Relaxed surfaces of BeAl4As4Te (Imm2)

Miller indices refer to the conventional cell with roughly a = 4.0 Å, b = 20.0 Å, c = 5.7 Å. A slab's termination, or an adsorbate's site, needn't be the most stable one. Unless it was free, the lattice is the bulk crystal's, which may come from another functional.

A (100) slab with N added as an adsorbate (16 Al, 16 As, 4 Be, 1 N and 4 Te atoms, net moment 1 μB), relaxed in RPBE with the first 20 atoms held:
41
Lattice="5.7693 0 0 0 20.3434 0 0 0 20.3698" pbc="T T F"
As 4.284 6.006 5.62
As 4.284 14.337 5.62
As 4.325 1.907 5.685
Te 4.229 10.172 5.679
As 4.325 18.436 5.685
Be 5.301 0 6.36
Al 5.449 3.949 6.394
Al 5.51 7.932 6.445
Al 5.51 12.411 6.445
Al 5.449 16.395 6.394
Al 3.115 2.105 7.808
Al 3.021 6.117 7.789
Be 2.813 10.172 7.793
Al 3.021 14.226 7.789
Al 3.115 18.239 7.808
As 1.629 8.218 7.936
As 1.629 12.125 7.936
Te 1.383 0 7.989
As 1.57 4.081 7.982
As 1.57 16.262 7.982
As 4.51 1.946 9.931
As 4.462 6.084 9.89
Te 4.324 10.162 9.924
As 4.382 14.295 9.896
As 4.501 18.393 9.937
Al 0.203 12.389 10.011
Al 0.135 4.038 10.078
Al 0.273 8.038 10.073
Al 0.126 16.292 10.089
Be 5.692 20.337 10.078
Al 2.621 2.203 11.422
N 1.359 12.709 11.372
Al 2.623 18.102 11.446
Al 2.569 6.143 11.476
Al 2.506 14.172 11.543
Be 2.696 9.919 11.766
As 1.444 8.159 12.238
Te 1.333 20.336 12.196
As 1.389 4.116 12.253
As 1.348 16.23 12.292
As 2.403 11.944 12.752

A (100) slab with N added as an adsorbate (16 Al, 16 As, 4 Be, 1 N and 4 Te atoms, net moment 1 μB), relaxed in RPBE with the first 20 atoms held:
41
Lattice="5.7693 0 0 0 20.3434 0 0 0 20.3698" pbc="T T F"
As 4.284 6.006 5.62
As 4.284 14.337 5.62
As 4.325 1.907 5.685
Te 4.229 10.172 5.679
As 4.325 18.436 5.685
Be 5.301 0 6.36
Al 5.449 3.949 6.394
Al 5.51 7.932 6.445
Al 5.51 12.411 6.445
Al 5.449 16.395 6.394
Al 3.115 2.105 7.808
Al 3.021 6.117 7.789
Be 2.813 10.172 7.793
Al 3.021 14.226 7.789
Al 3.115 18.239 7.808
As 1.629 8.218 7.936
As 1.629 12.125 7.936
Te 1.383 0 7.989
As 1.57 4.081 7.982
As 1.57 16.262 7.982
As 4.495 1.927 9.942
As 4.447 6.096 9.899
Te 4.247 10.203 9.887
As 4.447 14.302 9.911
As 4.505 18.324 9.969
Al 0.117 4.041 10.08
Al 0.215 8.088 10.063
Al 0.203 12.314 10.052
Al 0.203 16.274 10.07
Be 5.664 20.302 10.085
N 1.676 16.18 11.315
Al 2.588 2.173 11.427
Al 2.549 6.243 11.485
Be 2.385 10.292 11.515
Al 2.502 14.353 11.455
Al 2.624 17.901 11.476
Te 1.31 20.213 12.148
As 1.386 4.144 12.242
As 1.44 8.324 12.177
As 1.401 12.241 12.169
As 2.342 16.183 13.232

A (100) slab with N added as an adsorbate (16 Al, 16 As, 4 Be, 1 N and 4 Te atoms, net moment 1 μB), relaxed in RPBE with the first 20 atoms held:
41
Lattice="5.7693 0 0 0 20.3434 0 0 0 20.3698" pbc="T T F"
As 4.284 6.006 5.62
As 4.284 14.337 5.62
As 4.325 1.907 5.685
Te 4.229 10.172 5.679
As 4.325 18.436 5.685
Be 5.301 0 6.36
Al 5.449 3.949 6.394
Al 5.51 7.932 6.445
Al 5.51 12.411 6.445
Al 5.449 16.395 6.394
Al 3.115 2.105 7.808
Al 3.021 6.117 7.789
Be 2.813 10.172 7.793
Al 3.021 14.226 7.789
Al 3.115 18.239 7.808
As 1.629 8.218 7.936
As 1.629 12.125 7.936
Te 1.383 0 7.989
As 1.57 4.081 7.982
As 1.57 16.262 7.982
As 4.498 1.954 9.937
As 4.454 6.082 9.884
Te 4.277 10.167 9.879
As 4.497 14.26 9.924
As 4.447 18.412 9.936
Al 0.133 4.044 10.08
Al 0.235 8.049 10.06
Al 0.264 12.273 10.062
Al 0.14 16.377 10.075
Be 5.671 20.338 10.082
Al 2.613 2.227 11.44
N 1.36 16.738 11.408
Al 2.563 6.189 11.469
Be 2.423 10.103 11.495
Al 2.552 18.169 11.452
Al 2.819 13.871 11.718
Te 1.282 0.037 12.227
As 1.44 8.223 12.186
As 1.413 11.971 12.219
As 1.387 4.154 12.255
As 2.348 16.066 12.876

A (100) slab with N added as an adsorbate (16 Al, 16 As, 4 Be, 1 N and 4 Te atoms, net moment 1 μB), relaxed in RPBE with the first 20 atoms held:
41
Lattice="5.7693 0 0 0 20.3434 0 0 0 20.3698" pbc="T T F"
As 4.284 6.006 5.62
As 4.284 14.337 5.62
As 4.325 1.907 5.685
Te 4.229 10.172 5.679
As 4.325 18.436 5.685
Be 5.301 0 6.36
Al 5.449 3.949 6.394
Al 5.51 7.932 6.445
Al 5.51 12.411 6.445
Al 5.449 16.395 6.394
Al 3.115 2.105 7.808
Al 3.021 6.117 7.789
Be 2.813 10.172 7.793
Al 3.021 14.226 7.789
Al 3.115 18.239 7.808
As 1.629 8.218 7.936
As 1.629 12.125 7.936
Te 1.383 0 7.989
As 1.57 4.081 7.982
As 1.57 16.262 7.982
As 4.758 2.017 9.683
As 4.488 6.01 9.891
Te 4.276 10.083 9.881
As 4.428 14.159 9.887
Al 0.318 4.077 10.14
Al 0.263 7.986 10.071
Al 0.226 12.193 10.061
Al 0.086 16.201 10.102
As 4.37 18.27 10.072
N 4.096 1.17 11.229
Be 4.94 20.168 11.174
Al 2.643 6.056 11.525
Be 2.429 10.016 11.509
Al 2.534 13.962 11.473
Al 2.454 17.87 11.536
Al 2.501 1.773 11.801
As 1.474 8.1 12.199
As 1.436 11.915 12.18
As 1.497 3.977 12.313
As 1.268 15.922 12.299
Te 1.172 19.967 12.684

A (100) slab (16 Al, 16 As, 4 Be and 4 Te atoms), relaxed in RPBE with the first 20 atoms held:
40
Lattice="5.7693 0 0 0 20.3434 0 0 0 20.3698" pbc="T T F"
As 4.284 6.006 5.62
As 4.284 14.337 5.62
As 4.325 1.907 5.685
Te 4.229 10.172 5.679
As 4.325 18.436 5.685
Be 5.301 0 6.36
Al 5.449 3.949 6.394
Al 5.51 7.932 6.445
Al 5.51 12.411 6.445
Al 5.449 16.395 6.394
Al 3.115 2.105 7.808
Al 3.021 6.117 7.789
Be 2.813 10.172 7.793
Al 3.021 14.226 7.789
Al 3.115 18.239 7.808
As 1.629 8.218 7.936
As 1.629 12.125 7.936
Te 1.383 0 7.989
As 1.57 4.081 7.982
As 1.57 16.262 7.982
As 4.51 1.953 9.935
As 4.453 6.092 9.889
Te 4.27 10.172 9.879
As 4.457 14.258 9.889
As 4.514 18.391 9.934
Be 5.695 0.002 10.075
Al 0.131 4.053 10.078
Al 0.234 8.065 10.061
Al 0.23 12.283 10.063
Al 0.141 16.292 10.081
Al 2.623 2.245 11.426
Al 2.628 18.107 11.428
Al 2.56 6.216 11.475
Be 2.415 10.17 11.503
Al 2.568 14.119 11.477
Te 1.341 0.002 12.186
As 1.446 8.262 12.184
As 1.445 12.077 12.183
As 1.404 16.179 12.25
As 1.386 4.163 12.251

A (010) slab (4 Al, 4 As, 1 Be and 1 Te atoms), relaxed in RPBE:
10
Lattice="4.0732 0 0 0 5.7693 0 0 0 22.4729" pbc="T T F"
As 0 4.338 6.914
Al 2.037 3.199 7.713
Al 0 5.699 8.992
As 2.037 1.33 9.308
Be 2.037 2.569 11.236
Te 0 4.073 11.236
As 2.037 1.33 13.165
Al 0 5.699 13.481
Al 2.037 3.199 14.76
As 0 4.338 15.559

A (010) slab with N added as an adsorbate (8 Al, 8 As, 2 Be, 1 N and 2 Te atoms, net moment 1 μB), relaxed in RPBE with the first 12 atoms held:
21
Lattice="4.0732 5.7693 0 -4.0732 5.7693 0 0 0 22.4729" pbc="T T F"
As 0 4.338 5.664
As 0 10.107 5.664
Al -2.037 3.199 6.463
Al 2.037 3.199 6.463
Al 0 5.699 7.742
Al 0 11.468 7.742
As -2.037 7.1 8.058
As 2.037 7.1 8.058
Te 0 4.073 9.986
Be -2.037 8.338 9.986
Be 2.037 8.338 9.986
Te 0 9.842 9.986
As -2.035 7.139 11.961
As 2.036 7.137 11.961
Al 0 5.73 12.214
Al 0.001 11.456 12.216
N 0.001 9.913 13.351
Al -2.218 3.287 13.532
Al 2.219 3.285 13.536
As 0 4.411 14.273
As 0.002 9.208 15.242

A (010) slab with N added as an adsorbate (8 Al, 8 As, 2 Be, 1 N and 2 Te atoms, net moment 1 μB), relaxed in RPBE with the first 12 atoms held:
21
Lattice="4.0732 5.7693 0 -4.0732 5.7693 0 0 0 22.4729" pbc="T T F"
As 0 4.338 5.664
As 0 10.107 5.664
Al -2.037 3.199 6.463
Al 2.037 3.199 6.463
Al 0 5.699 7.742
Al 0 11.468 7.742
As -2.037 7.1 8.058
As 2.037 7.1 8.058
Te 0 4.073 9.986
Be -2.037 8.338 9.986
Be 2.037 8.338 9.986
Te 0 9.842 9.986
As 2.043 7.142 11.925
As -2.008 7.11 11.957
Al 0.045 5.682 12.189
Al 0.017 11.485 12.253
N 0.469 4.397 13.444
Al 1.986 3.286 13.504
Al 1.777 8.749 13.777
As -0.088 10.19 14.389
As -0.134 3.422 14.956

A (010) slab (8 Al, 8 As, 2 Be and 2 Te atoms), relaxed in RPBE with the first 12 atoms held:
20
Lattice="4.0732 5.7693 0 -4.0732 5.7693 0 0 0 22.4729" pbc="T T F"
As 0 4.338 5.664
As 0 10.107 5.664
Al -2.037 3.199 6.463
Al 2.037 3.199 6.463
Al 0 5.699 7.742
Al 0 11.468 7.742
As -2.037 7.1 8.058
As 2.037 7.1 8.058
Te 0 4.073 9.986
Be -2.037 8.338 9.986
Be 2.037 8.338 9.986
Te 0 9.842 9.986
As -2.039 7.103 11.915
As 2.034 7.103 11.915
Al -0.002 5.7 12.233
Al -0.001 11.47 12.232
Al -2.039 3.197 13.515
Al 2.033 3.197 13.516
As -0.003 4.34 14.314
As -0.003 10.109 14.311
